Relaxed crystal structures

Tl3ScF6 (P21/c), relaxed in r2SCAN:
{"group": "P2_1/n", "cell": {"a": 6.075, "b": 6.884, "c": 9.138, "beta": 90.05}, "sites": [["Sc", "2a", 0, 0, 0], ["Tl", "2d", 0, 0, 0.5], ["Tl", "4e", 0.5119, 0.9594, 0.2392], ["F", "4e", 0.0746, 0.0709, 0.2092], ["F", "4e", 0.7153, 0.1532, 0.0122], ["F", "4e", 0.171, 0.2332, 0.9288]]}

Tl3ScF6 (Imm2), relaxed in r2SCAN:
{"group": "Imm2", "cell": {"a": 6.548, "b": 4.216, "c": 13.364}, "sites": [["Sc", "2a", 0, 0, 0], ["Tl", "2a", 0, 0, 0.5181], ["Tl", "2b", 0, 0.5, 0.2454], ["Tl", "2b", 0, 0.5, 0.7788], ["F", "2b", 0, 0.5, -0.0064], ["F", "4c", 0.2283, 0, 0.0968], ["F", "4c", 0.2005, 0, 0.8857], ["F", "2a", 0, 0, 0.3406]]}

Tl3ScF6 (R-3c), relaxed in r2SCAN:
{"group": "R-3c", "cell": {"a": 10.578, "c": 12.449}, "sites": [["Sc", "6b", 0, 0, 0], ["Tl", "18e", 0.3255, 0, 0.25], ["F", "36f", 0.1692, 0.0229, 0.0909]]}

Tl3ScF6 (C2/m), no spin, relaxed in r2SCAN:
{"group": "C2/m", "cell": {"a": 14.532, "b": 6.319, "c": 8.338, "beta": 108.58}, "sites": [["Sc", "2a", 0, 0, 0], ["Sc", "2c", 0, 0, 0.5], ["Tl", "4i", 0.4894, 0, 0.247], ["Tl", "4i", 0.2482, 0, 0.8479], ["Tl", "4i", 0.2449, 0, 0.3786], ["F", "4i", 1.0169, 0, 0.7592], ["F", "8j", 0.1015, 0.2244, 0.079], ["F", "8j", 0.0993, 0.2297, 0.5359], ["F", "4i", 0.3062, 0, 0.1474]]}

Tl3ScF6 (P-1), relaxed in r2SCAN:
{"group": "P-1", "cell": {"a": 6.465, "b": 7.745, "c": 8.256, "alpha": 106.86, "beta": 90.28, "gamma": 112.14}, "sites": [["Tl", "2i", 0.2275, 0.4836, 0.3526], ["Tl", "2i", 0.2584, 0.4835, 0.8682], ["Tl", "2i", 0.4966, 0.9872, 0.7452], ["Sc", "1a", 0, 0, 0], ["Sc", "1b", 0, 0, 0.5], ["F", "2i", 0.0204, 0.9613, 0.7397], ["F", "2i", 0.0774, 0.7691, 0.9856], ["F", "2i", 0.1025, 0.7852, 0.3892], ["F", "2i", 0.2118, 0.6265, 0.6525], ["F", "2i", 0.3188, 0.1965, 0.5516], ["F", "2i", 0.3311, 0.1671, 0.0499]]}

Tl3ScF6 (C2/m), no spin, relaxed in r2SCAN:
{"group": "C2/m", "cell": {"a": 11.104, "b": 6.451, "c": 12.417, "beta": 123.12}, "sites": [["Sc", "2a", 0, 0, 0], ["Sc", "2c", 0, 0, 0.5], ["Tl", "4i", 0.0033, 0.5, 0.2202], ["Tl", "4i", 0.2718, 0.5, 0.1406], ["Tl", "4i", 0.2156, 0.5, 0.5995], ["F", "4g", 0, 0.3055, 0], ["F", "4i", 0.0351, 0, 0.1784], ["F", "4i", 0.2162, 0, 0.0743], ["F", "8j", -0.0236, 0.2271, 0.3768], ["F", "4i", 0.2151, 0, 0.5816]]}

Tl3ScF6 (C2/c), no spin, relaxed in r2SCAN:
{"group": "C2/c", "cell": {"a": 10.8, "b": 6.103, "c": 11.858, "beta": 106.29}, "sites": [["Tl", "4e", 0, 0.2431, 0.25], ["Tl", "8f", 0.1221, 0.2527, 0.6166], ["Sc", "4c", 0.25, 0.25, 0], ["F", "8f", 0.0965, 0.1887, 0.062], ["F", "8f", 0.1598, 0.089, 0.8505], ["F", "8f", 0.1746, 0.4606, 0.4304]]}

Tl3ScF6 (C2/m), no spin, relaxed in r2SCAN:
{"group": "C2/m", "cell": {"a": 10.766, "b": 6.157, "c": 6.771, "beta": 122.61}, "sites": [["Sc", "2a", 0, 0, 0], ["Tl", "2d", 0, 0.5, 0.5], ["Tl", "4i", 0.7436, 0, 0.2293], ["F", "4i", 0.2012, 0, 0.2969], ["F", "8j", 0.9304, 0.2326, 0.131]]}

Tl3ScF6 (Cc), relaxed in r2SCAN:
{"group": "Cc", "cell": {"a": 7.67, "b": 13.662, "c": 8.227, "beta": 121.65}, "sites": [["Sc", "4a", 0, 0.0058, 0], ["Tl", "4a", -0.0001, 0.4874, -0.0161], ["Tl", "4a", -0.0529, 0.2422, 0.7016], ["Tl", "4a", -0.0314, 0.2428, 0.2441], ["F", "4a", -0.0012, 0.0223, 0.749], ["F", "4a", 0.2301, 0.1018, 0.147], ["F", "4a", 0.8093, 0.1203, 0.935], ["F", "4a", 0.2124, 0.9015, 0.0748], ["F", "4a", 0.7608, 0.9175, 0.8637], ["F", "4a", 0.0639, 0.3074, 0.0292]]}

Tl3ScF6 (C2/c), relaxed in r2SCAN:
{"group": "C2/c", "cell": {"a": 10.8, "b": 6.103, "c": 11.857, "beta": 106.29}, "sites": [["Tl", "4e", 0, 0.2431, 0.25], ["Tl", "8f", 0.1221, 0.2527, 0.6166], ["Sc", "4c", 0.25, 0.25, 0], ["F", "8f", 0.0965, 0.1887, 0.062], ["F", "8f", 0.1598, 0.089, 0.8505], ["F", "8f", 0.1746, 0.4606, 0.4305]]}
